Relaxed point defects in CdSiN2 (Pna21)

Each is one defect in a periodic cell, named by the atoms that it adds and removes. Nearby atoms may have rearranged, and its site needn't be the most stable one. Unless it was free, the lattice is the bulk crystal's, which may come from another functional.

C in place of one N atom (CCd16N31Si16, charge +1, atomic moments summing to 1.3 μB), relaxed in r2SCAN:
64
Lattice="-5.3795 -6.7142 5.2496 5.3795 -6.7142 5.2496 -5.3795 6.7142 5.2496" pbc="T T T"
N 0.678 -2.21 2.222
N -2.012 -1.143 2.231
Si -0.333 -0.84 2.626
N -2.886 -2.824 4.345
N -0.194 -0.53 4.335
N -0.664 -4.499 4.844
N -3.36 -5.566 4.865
N 2.019 -5.579 4.852
N -3.356 1.137 4.854
Si -2.338 -4.201 5.246
Si 3.021 -4.194 5.243
Cd -4.989 -2.552 5.174
Cd 0.409 -2.516 5.229
Cd -2.273 -0.833 5.224
Si -5.035 0.832 5.237
Cd -4.977 4.187 5.232
Si -5.035 -5.878 5.253
Si 0.342 -5.865 5.255
Si -2.355 2.521 5.25
N -5.178 -6.18 6.962
N 0.208 -6.187 6.96
N -2.446 -3.913 6.964
N 2.889 -3.877 6.96
N -5.195 0.532 6.952
N -2.5 2.816 6.961
N 0.678 -8.933 7.471
N -2.012 -7.862 7.479
C -4.697 -2.183 7.515
N 0.655 -2.226 7.475
N -7.48 -1.097 7.48
N -1.997 -1.135 7.471
Si -3.026 -9.235 7.873
Si 2.357 -9.231 7.877
Si -0.334 -7.56 7.869
Cd -3.093 -5.89 7.862
Cd 2.287 -5.89 7.856
Cd -5.824 -4.234 7.862
Cd -0.367 -4.211 7.868
Si -2.914 -2.542 7.892
Si -5.84 -0.763 7.885
Si -0.323 -0.83 7.874
Cd -3.099 0.828 7.854
Cd -5.778 2.547 7.859
N -2.885 -9.538 9.585
N -0.193 -7.263 9.589
N -8.267 -2.824 9.583
N -2.847 -2.824 9.601
N -5.616 -0.515 9.586
N -0.185 -0.532 9.586
N -0.674 -11.22 10.101
N -3.362 -5.565 10.101
N -6.046 -4.488 10.098
N -0.666 -4.51 10.111
Cd -2.296 -7.544 10.468
Si -5.038 -5.873 10.496
Si -2.341 -4.211 10.515
Cd -4.959 -2.514 10.471
Cd -7.696 -0.84 10.5
Cd -2.266 -0.824 10.491
N -5.19 -6.172 12.204
N -2.481 -3.891 12.22
Si -3.052 -9.222 13.129
Cd -3.137 -5.837 13.118
Cd -5.798 -4.187 13.09

C in place of one N atom (CCd16N31Si16, charge +3), loosely relaxed in r2SCAN:
64
Lattice="-5.3795 -6.7142 5.2496 5.3795 -6.7142 5.2496 -5.3795 6.7142 5.2496" pbc="T T T"
N -1.243 -0.269 1.864
N 0.711 -2.297 2.256
Si -0.002 -0.929 2.908
N -2.912 -2.84 4.348
N -0.149 -0.619 4.53
N 1.999 -5.556 4.85
N -3.36 1.11 4.838
N -3.385 -5.579 4.863
N -0.702 -4.521 4.869
Si -5.08 -5.815 5.057
Si 3.023 -4.191 5.24
Cd -2.317 -0.833 5.239
Si -2.353 2.49 5.245
Cd -4.965 4.192 5.215
Si 0.327 -5.887 5.25
Si -2.36 -4.23 5.283
Cd 0.448 -2.649 5.333
Cd -5.037 -2.485 5.282
Si -5.054 0.836 5.255
C -5.493 -6.336 6.835
N -2.497 2.79 6.949
N 0.194 -6.194 6.965
N -2.542 -3.936 6.986
N 2.938 -3.892 6.959
N -5.185 0.537 6.963
N 0.634 -8.915 7.451
N -2.043 -7.86 7.476
N -4.69 -2.192 7.477
N 0.684 -2.245 7.509
N -7.377 -1.17 7.475
N -2.002 -1.172 7.451
Cd -3.114 0.803 7.847
Si -2.982 -9.283 7.891
Si -0.375 -7.533 7.893
Cd -3.11 -5.893 7.878
Cd 2.17 -5.766 7.875
Cd -0.446 -4.196 7.88
Cd -5.816 -4.043 7.95
Si -3.025 -2.521 7.876
Si -0.327 -0.869 7.854
Si -5.713 -0.827 7.882
Cd -5.781 2.476 7.893
Si 2.059 -9.596 7.977
N -2.885 -9.534 9.599
N -0.21 -7.246 9.589
N -8.246 -2.849 9.587
N -2.894 -2.816 9.596
N -5.584 -0.541 9.592
N -0.222 -0.546 9.555
N -0.683 -11.155 10.039
N -3.354 -5.571 10.116
N -6.045 -4.549 10.109
N -0.669 -4.49 10.122
Cd -2.351 -0.817 10.363
Cd -2.286 -7.559 10.492
Si -2.344 -4.195 10.481
Cd -4.992 -2.525 10.458
Cd -7.661 -0.862 10.482
Si -5.007 -5.876 10.571
N -2.47 -3.876 12.21
N -5.139 -6.177 12.261
Si -3.017 -9.242 13.133
Cd -3.055 -5.972 13.112
Cd -5.88 -4.249 13.062

C in place of one N atom (CCd16N31Si16, charge +2, atomic moments summing to 0.6 μB), loosely relaxed in r2SCAN:
64
Lattice="-5.3795 -6.7142 5.2496 5.3795 -6.7142 5.2496 -5.3795 6.7142 5.2496" pbc="T T T"
N -1.31 -0.27 1.886
N 0.705 -2.301 2.258
Si -0.049 -0.918 2.854
N -2.912 -2.837 4.346
N -0.14 -0.628 4.502
N 2.002 -5.561 4.846
N -3.366 1.12 4.842
N -3.378 -5.571 4.87
N -0.695 -4.522 4.868
Si -5.077 -5.834 5.118
Si 3.025 -4.193 5.24
Cd -2.303 -0.823 5.227
Si -2.354 2.496 5.243
Cd -4.971 4.209 5.228
Si 0.335 -5.89 5.255
Si -2.353 -4.225 5.286
Cd 0.451 -2.638 5.322
Cd -5.044 -2.502 5.288
Si -5.051 0.835 5.258
C -5.472 -6.231 6.898
N 2.921 -3.881 6.949
N 0.206 -6.191 6.971
N -2.52 -3.922 6.987
N -5.187 0.53 6.966
N -2.499 2.795 6.95
N 0.634 -8.914 7.444
N -2.006 -1.165 7.447
N -2.041 -7.855 7.479
N -4.698 -2.202 7.489
N 0.681 -2.242 7.506
N -7.386 -1.161 7.477
Si -2.989 -9.275 7.889
Si -0.371 -7.529 7.893
Cd -3.147 -5.886 7.862
Cd 2.234 -5.81 7.866
Cd -0.425 -4.202 7.884
Cd -5.786 -4.132 7.89
Si -3.024 -2.517 7.876
Si -0.329 -0.866 7.858
Si -5.718 -0.836 7.885
Cd -3.112 0.802 7.855
Cd -5.779 2.477 7.89
Si 2.06 -9.59 7.973
N -0.202 -0.54 9.549
N -2.88 -9.533 9.595
N -0.206 -7.251 9.593
N -8.254 -2.841 9.59
N -2.889 -2.812 9.597
N -5.587 -0.541 9.596
N -0.685 -11.171 10.023
N -3.358 -5.568 10.113
N -6.051 -4.547 10.11
N -0.669 -4.491 10.126
Cd -5.001 -2.539 10.435
Cd -2.313 -0.83 10.415
Cd -2.292 -7.554 10.489
Si -2.346 -4.196 10.477
Cd -7.667 -0.855 10.486
Si -5.017 -5.884 10.553
N -5.143 -6.185 12.246
N -2.474 -3.878 12.208
Si -3.017 -9.247 13.13
Cd -3.073 -5.969 13.126
Cd -5.88 -4.261 13.063

C in place of one N atom (CCd16N31Si16, atomic moments summing to 0.6 μB), loosely relaxed in r2SCAN:
64
Lattice="-5.3795 -6.7142 5.2496 5.3795 -6.7142 5.2496 -5.3795 6.7142 5.2496" pbc="T T T"
N 0.672 -2.203 2.225
N -2.019 -1.141 2.235
Si -0.34 -0.832 2.628
N -2.899 -2.819 4.347
N -0.197 -0.526 4.339
N 2.004 -5.576 4.849
N -0.667 -4.487 4.847
N -3.369 -5.552 4.872
N -3.364 1.142 4.857
Si 3.009 -4.197 5.243
Cd -5.004 -2.565 5.236
Cd 0.405 -2.513 5.237
Cd -2.286 -0.832 5.23
Si -2.357 2.523 5.247
Cd -4.977 4.189 5.23
Si -5.048 -5.871 5.25
Si 0.328 -5.864 5.263
Si -2.34 -4.187 5.259
Si -5.043 0.836 5.25
N -5.191 -6.178 6.96
N 0.204 -6.178 6.972
N -2.419 -3.894 6.971
N 2.862 -3.884 6.952
N -5.197 0.555 6.963
N -2.507 2.825 6.958
N 0.671 -8.925 7.464
N -2.019 -7.852 7.487
C -4.717 -2.22 7.516
N 0.67 -2.205 7.476
N -7.45 -1.099 7.489
N -1.986 -1.126 7.473
Cd -5.792 -4.183 7.83
Si -3.031 -9.227 7.874
Si 2.346 -9.228 7.878
Si -0.337 -7.553 7.877
Cd -3.099 -5.862 7.851
Cd 2.292 -5.876 7.859
Cd -0.366 -4.191 7.869
Si -2.948 -2.521 7.887
Si -5.78 -0.78 7.895
Si -0.318 -0.823 7.873
Cd -3.103 0.825 7.853
Cd -5.782 2.545 7.86
N -2.895 -9.533 9.584
N -0.191 -7.264 9.597
N -8.27 -2.821 9.581
N -2.851 -2.813 9.603
N -5.632 -0.505 9.608
N -0.184 -0.534 9.588
N -0.701 -11.234 10.078
N -3.363 -5.561 10.098
N -6.056 -4.493 10.099
N -0.671 -4.505 10.105
Cd -4.971 -2.509 10.447
Cd -2.29 -7.542 10.481
Si -5.041 -5.864 10.496
Si -2.345 -4.2 10.511
Cd -7.696 -0.831 10.497
Cd -2.274 -0.815 10.488
N -5.179 -6.164 12.207
N -2.489 -3.886 12.219
Si -3.037 -9.221 13.121
Cd -3.118 -5.847 13.125
Cd -5.799 -4.179 13.089

C in place of one N atom (CCd40N79Si40, charge -1), relaxed in r2SCAN:
160
Lattice="0 13.4284 0 5.3795 6.7142 -10.4992 -10.7591 6.7142 -5.2496" pbc="T T T"
N -5.186 13.956 -14.043
N -2.394 16.232 -14.035
N -5.224 20.713 -14.036
N -2.493 22.956 -14.035
N -2.016 12.285 -13.523
C -4.73 17.885 -13.535
N -1.974 18.997 -13.523
N -4.704 24.643 -13.521
Cd -3.104 14.284 -13.152
Cd -5.768 15.98 -13.154
Cd -3.121 20.934 -13.157
Si -3.024 10.906 -13.127
Si -5.714 12.592 -13.128
Si -0.334 12.584 -13.129
Cd -0.364 15.944 -13.131
Si -3 17.607 -13.134
Si -5.75 19.305 -13.129
Si -0.312 19.309 -13.127
Cd -5.791 22.677 -13.137
Cd -0.412 22.659 -13.142
N -2.887 10.608 -11.413
N 2.484 10.604 -11.422
N -5.576 12.892 -11.413
N -0.192 12.885 -11.415
N -2.819 17.322 -11.402
N 2.49 17.324 -11.416
N -5.627 19.648 -11.404
N -0.185 19.606 -11.413
N -0.679 8.923 -10.899
N -3.362 14.575 -10.896
N 2.024 14.566 -10.897
N -6.068 15.625 -10.871
N -0.656 15.628 -10.89
N -3.374 21.287 -10.903
N 2.011 21.282 -10.903
N -6.058 22.382 -10.888
Cd -4.959 17.62 -10.619
Si -2.36 9.23 -10.504
Si 3.024 9.231 -10.507
Cd -4.972 10.911 -10.516
Cd 0.41 10.895 -10.514
Cd -7.663 12.601 -10.52
Cd -2.284 12.602 -10.525
Cd 3.114 12.58 -10.504
Si -5.046 14.268 -10.497
Si 0.346 14.255 -10.498
Si -7.737 15.942 -10.497
Si -2.336 15.944 -10.496
Si 3.023 15.951 -10.503
Cd 0.4 17.613 -10.525
Cd -7.675 19.307 -10.521
Cd -2.284 19.316 -10.533
Cd 3.098 19.317 -10.521
Si -5.058 20.994 -10.499
Si 0.336 20.978 -10.5
Si -7.741 22.67 -10.501
N 0.201 7.248 -8.787
N -7.875 9.537 -8.791
N -2.494 9.535 -8.79
N 2.855 9.539 -8.802
N -5.173 13.956 -8.782
N 0.192 13.956 -8.788
N -7.882 16.245 -8.783
N -2.48 16.244 -8.782
N 2.88 16.259 -8.793
N -5.182 20.681 -8.785
N 3.361 5.574 -8.275
N -4.709 11.212 -8.269
N 0.652 11.206 -8.266
N -7.394 12.287 -8.277
N -2.024 12.284 -8.274
N 3.3 12.323 -8.259
N -4.704 17.926 -8.308
N 0.67 17.931 -8.278
N -7.397 18.998 -8.272
N -2.017 18.999 -8.279
Cd -3.097 7.542 -7.902
Cd 2.298 7.56 -7.897
Cd -5.79 9.24 -7.898
Cd -0.405 9.234 -7.898
Si -8.401 10.908 -7.873
Si -3.029 10.906 -7.876
Si 2.341 10.912 -7.878
Si -5.716 12.589 -7.869
Si -0.344 12.587 -7.874
Cd -8.479 14.255 -7.884
Cd -3.095 14.26 -7.897
Cd 2.274 14.279 -7.888
Cd -5.783 15.961 -7.918
Cd -0.4 15.952 -7.897
Si -8.405 17.622 -7.874
Si -3.03 17.622 -7.888
Si 2.349 17.629 -7.879
Si -5.712 19.296 -7.888
Si -0.339 19.305 -7.879
Cd -8.472 20.978 -7.889
N -5.572 6.165 -6.171
N -0.205 6.178 -6.167
N -8.246 10.592 -6.176
N -2.892 10.602 -6.163
N 2.479 10.597 -6.163
N -5.586 12.888 -6.156
N -0.206 12.897 -6.161
N -8.27 17.318 -6.161
N -2.898 17.316 -6.173
N 2.481 17.327 -6.167
N -3.354 7.849 -5.654
N 2.011 7.851 -5.652
N -6.037 8.91 -5.67
N -0.674 8.926 -5.654
N -3.364 14.569 -5.656
N -6.059 15.636 -5.657
N -0.677 15.644 -5.653
N -8.742 7.857 -5.644
N -8.752 14.568 -5.643
N 2.007 14.582 -5.645
Cd 0.401 4.19 -5.266
Cd -2.287 5.873 -5.276
Si -5.034 7.539 -5.259
Si 0.334 7.549 -5.256
Si -10.429 7.553 -5.253
Si -2.352 9.229 -5.253
Cd -4.986 10.894 -5.265
Cd 0.404 10.901 -5.271
Cd -2.291 12.595 -5.269
Si -10.44 14.272 -5.25
Si -5.045 14.264 -5.253
Si -2.357 15.947 -5.258
Cd -10.354 17.616 -5.264
Cd -4.982 17.606 -5.274
Cd -7.664 19.313 -5.269
Si -7.713 9.228 -5.249
Cd -10.338 10.911 -5.213
Cd -7.687 12.577 -5.249
Si 0.333 14.27 -5.248
Si -7.738 15.941 -5.249
N -5.162 7.232 -3.546
N 0.198 7.249 -3.547
N -2.485 9.532 -3.541
N -5.157 13.97 -3.539
N 0.202 13.965 -3.537
N -2.488 16.25 -3.547
N -4.71 4.49 -3.03
N 0.678 4.506 -3.026
N -2.017 5.564 -3.036
N -4.684 11.219 -3.031
N 0.675 11.214 -3.028
N -2.007 12.285 -3.029
Cd -0.4 2.535 -2.637
Si -3.028 4.191 -2.633
Si -0.338 5.879 -2.628
Cd -3.082 7.537 -2.639
Cd -0.397 9.236 -2.646
Si -3.014 10.909 -2.629
Si -0.33 12.59 -2.627
Cd -3.079 14.265 -2.641
N -0.214 6.199 -0.931
N -0.191 12.884 -0.916
N -0.692 2.19 -0.427
N -0.678 8.943 -0.41
